Relaxed crystal structures

La2Co2PdP4 (P-4m2), relaxed in r2SCAN:
{"group": "P-4m2", "cell": {"a": 4.029, "c": 9.662}, "sites": [["La", "2g", 0, 0.5, 0.2552], ["Co", "1a", 0, 0, 0], ["Co", "1b", 0.5, 0.5, 0], ["Pd", "1c", 0.5, 0.5, 0.5], ["P", "2g", 0, 0.5, 0.6436], ["P", "2g", 0, 0.5, 0.8883]]}

CoPd (R-3m), relaxed in r2SCAN:
{"group": "R-3m", "cell": {"a": 2.658, "c": 12.847}, "sites": [["Co", "3a", 0, 0, 0], ["Pd", "3b", 0, 0, 0.5]]}

CoPd (I41/amd), relaxed in r2SCAN:
{"group": "I4_1/amd", "origin": 1, "cell": {"a": 3.804, "c": 7.282}, "sites": [["Co", "4a", 0, 0, 0], ["Pd", "4b", 0, 0, 0.5]]}

CoPd4 (I4/m), relaxed in r2SCAN:
{"group": "I4/m", "cell": {"a": 6.097, "c": 3.883}, "sites": [["Co", "2a", 0, 0, 0], ["Pd", "8h", 0.2026, 0.3982, 0]]}

CoPd3 (I4/mmm), relaxed in r2SCAN:
{"group": "I4/mmm", "cell": {"a": 3.877, "c": 7.619}, "sites": [["Co", "2a", 0, 0, 0], ["Pd", "2b", 0, 0, 0.5], ["Pd", "4d", 0, 0.5, 0.25]]}

CoPd2 (Immm), relaxed in PBE:
{"group": "Immm", "cell": {"a": 2.725, "b": 8.231, "c": 3.762}, "sites": [["Co", "2a", 0, 0, 0], ["Pd", "4g", 0, 0.3385, 0]]}
